Relaxed structures from a DFT study of these cases:
- bulk polar (Pca21) ZrO2; stress-free
- bulk rutile IrO2; stress-free
- a shorted capacitor of polar (Pca21) ZrO2 (001) between O-ended IrO2(100) electrodes; 8 cation planes thick, rutile IrO2 strained to fit the film, single domain

They can include metastable forms, forms that only their symmetry keeps from distorting, and reference structures, such as a clean host or a free molecule. Many lattices were held, and may come from another functional. Learned potentials proposed many of the starting structures, and made any amorphous part.

A periodic stack of film and electrode (30 Ir, 156 O and 48 Zr atoms), relaxed in r2SCAN+rVV10 with its third lattice vector free:
234
Lattice="5.2694 0 0 0 15.1772 0 2.3593 -0.9655 32.3909" pbc="T T T"
O 3.607 1.258 0.773
O 3.951 3.865 0.933
O 1.407 6.52 0.872
O 1.355 3.988 0.977
O 4.577 8.881 0.995
O 1.535 11.476 1.036
O 1.75 13.985 0.961
O 0.929 1.407 1.064
O 4.415 13.95 1.103
O 4.096 6.438 1.312
O 1.946 8.979 1.291
O 4.168 11.406 1.286
Zr 2.666 5.115 2.166
Zr 2.676 0.116 2.284
Zr 5.222 2.797 2.264
Zr 0.339 12.723 2.289
Zr 0.385 7.689 2.42
Zr 2.942 10.303 2.514
O 1.674 1.466 3.522
O 4.279 1.461 3.483
O 1.123 4.014 3.488
O 3.77 4.022 3.547
O 1.972 6.561 3.47
O 1.146 14.142 3.514
O 4.039 9.049 3.634
O 1.863 11.614 3.621
O 3.757 14.159 3.642
O 1.378 9.044 3.733
O 4.636 6.647 3.832
O 4.529 11.63 3.771
Zr 5.369 0.207 4.777
Zr 2.751 2.651 4.819
Zr 5.459 5.186 4.945
Zr 2.955 7.729 4.897
Zr 5.543 10.265 4.958
Zr 2.924 12.828 4.96
O 1.159 1.456 6.042
O 3.798 1.377 6.052
O 4.39 3.894 6.096
O 1.765 3.971 6.071
O 1.306 6.493 6.098
O 1.793 14.082 6.117
O 4.453 14.06 6.141
O 3.928 6.455 6.221
O 1.888 8.986 6.232
O 4.502 8.993 6.176
O 1.314 11.534 6.212
O 3.93 11.549 6.26
Zr 2.821 0.139 7.405
Zr 5.457 2.666 7.417
Zr 2.831 5.177 7.401
Zr 5.548 7.712 7.447
Zr 5.486 12.804 7.423
Zr 2.877 10.257 7.485
O 1.813 1.48 8.557
O 3.863 3.897 8.617
O 1.23 3.982 8.618
O 1.853 6.5 8.648
O 4.433 1.371 8.652
O 4.474 6.479 8.718
O 3.934 9.011 8.713
O 1.24 14.091 8.654
O 3.862 14.052 8.706
O 1.291 8.994 8.756
O 1.838 11.512 8.781
O 4.492 11.567 8.788
Zr 2.85 2.64 9.944
Zr 5.495 5.201 9.947
Zr 5.424 0.088 9.969
Zr 2.875 7.748 9.98
Zr 5.527 10.265 10.004
Zr 2.88 12.779 10.003
O 1.203 1.432 11.06
O 4.45 3.881 11.102
O 3.859 1.365 11.233
O 1.798 3.939 11.186
O 1.258 6.491 11.175
O 3.919 6.472 11.249
O 4.483 8.996 11.206
O 1.765 14.046 11.172
O 1.846 8.99 11.312
O 3.887 11.539 11.337
O 4.394 14.029 11.303
O 1.258 11.492 11.386
Zr 2.83 5.211 12.419
Zr 2.776 0.066 12.499
Zr 5.468 2.621 12.455
Zr 5.508 7.778 12.519
Zr 2.854 10.281 12.602
Zr 5.431 12.738 12.587
O 1.894 1.597 13.455
O 3.917 3.898 13.565
O 3.838 8.857 13.635
O 1.028 14.287 13.598
O 1.813 6.514 13.657
O 4.45 1.416 13.841
O 1.293 3.95 13.762
O 4.43 6.463 13.81
O 1.271 9.023 13.872
O 4.467 11.45 13.919
O 1.838 11.6 13.999
O 3.719 14.028 13.951
Zr 2.855 2.666 14.89
Zr 5.494 5.191 14.919
Zr 2.912 7.694 15.019
Zr 5.259 -0.012 15.128
Zr 5.911 10.325 15.33
Zr 3.126 12.603 15.353
O 1.304 1.365 15.989
O 4.262 3.984 16.031
O 1.421 6.336 16.131
O 4.499 8.952 16.198
O 1.44 13.921 16.21
O 3.889 1.488 16.401
O 1.667 3.813 16.395
O 4.036 6.491 16.447
O 4.62 11.557 16.397
O 1.896 8.857 16.478
O 4.127 14.088 16.597
O 1.954 11.383 16.66
Zr 2.478 0.275 17.388
Zr 5.384 2.763 17.375
Zr 2.838 5.121 17.489
Zr 5.607 7.502 17.526
Zr 3.416 10.051 17.656
Zr 5.676 12.844 17.846
O 5.954 1.151 18.431
O 3.931 3.771 18.534
O 1.902 6.551 18.584
O 5.293 9.168 18.608
O 3.894 11.684 18.698
O 2.049 13.905 18.672
O 6.444 3.794 19.042
O 4.539 6.358 19.066
O 3.042 1.214 19.23
O 2.775 8.981 19.274
O 6.358 11.519 19.397
O 4.739 13.948 19.43
Ir 6.658 2.026 20.112
Ir 4.856 4.6 20.099
Ir 2.99 7.164 20.14
Ir 3.053 -0.523 20.237
Ir 6.42 9.684 20.196
Ir 4.749 12.19 20.371
O 5.04 2.831 20.962
O 3.226 5.369 20.957
O 6.651 7.895 21.024
O 6.744 0.287 21.06
O 4.855 10.387 21.136
O 3.138 12.921 21.182
O 2.377 2.852 21.601
O 5.864 5.38 21.596
O 4.116 0.3 21.675
O 4.036 7.862 21.656
O 2.228 10.37 21.728
O 5.794 12.919 21.827
Ir 3.998 2.112 22.465
Ir 2.213 4.634 22.46
Ir 5.663 7.129 22.51
Ir 5.718 -0.44 22.563
Ir 3.85 9.612 22.579
Ir 2.128 12.151 22.627
O 3.837 3.895 23.329
O 5.597 1.369 23.361
O 2.028 6.394 23.365
O 5.474 8.876 23.439
O 3.729 11.378 23.47
O 2.03 13.955 23.456
O 2.977 1.353 23.979
O 6.471 3.9 23.978
O 4.652 6.4 24.023
O 4.685 13.958 24.049
O 2.837 8.881 24.071
O 6.375 11.389 24.099
Ir 6.632 2.118 24.844
Ir 3.085 -0.434 24.885
Ir 4.838 4.621 24.86
Ir 3.019 7.109 24.91
Ir 6.495 9.613 24.95
Ir 4.769 12.161 24.929
O 6.751 0.343 25.715
O 5.02 2.852 25.711
O 3.206 5.33 25.743
O 6.656 7.828 25.796
O 4.881 10.375 25.828
O 3.169 12.947 25.772
O 4.131 0.347 26.334
O 2.39 2.854 26.348
O 5.836 5.337 26.397
O 4.012 7.843 26.443
O 2.255 10.362 26.44
O 5.825 12.949 26.359
Ir 5.726 -0.425 27.187
Ir 4.014 2.116 27.208
Ir 2.201 4.606 27.259
Ir 5.636 7.097 27.302
Ir 3.851 9.615 27.335
Ir 2.134 12.164 27.256
O 2.049 13.976 28.009
O 5.629 1.361 28.078
O 3.841 3.871 28.108
O 7.25 6.359 28.155
O 5.457 8.859 28.2
O 3.723 11.415 28.168
O 3.001 1.34 28.649
O 4.706 13.976 28.626
O 6.357 11.424 28.741
O 6.495 3.86 28.765
O 4.619 6.347 28.787
O 2.808 8.888 28.832
Ir 3.103 -0.457 29.449
Ir 6.729 2.084 29.592
Ir 4.87 4.571 29.635
Ir 4.809 12.259 29.598
Ir 2.997 7.093 29.654
Ir 6.461 9.688 29.682
O 6.783 0.278 30.43
O 3.176 13.001 30.444
O 5.119 2.773 30.525
O 3.217 5.286 30.512
O 4.826 10.5 30.649
O 6.708 7.937 30.764
O 3.999 0.097 31.094
O 2.585 2.649 31.1
O 5.899 13.094 31.071
O 5.918 5.202 31.225
O 4.016 7.82 31.189
O 7.257 10.592 31.26
Zr 7.558 -0.873 32.065
Zr 4.674 1.599 32.173
Zr 7.607 4.324 32.185
Zr 5.439 6.857 32.336
Zr 2.866 9.123 32.265
Zr 5.457 11.656 32.376
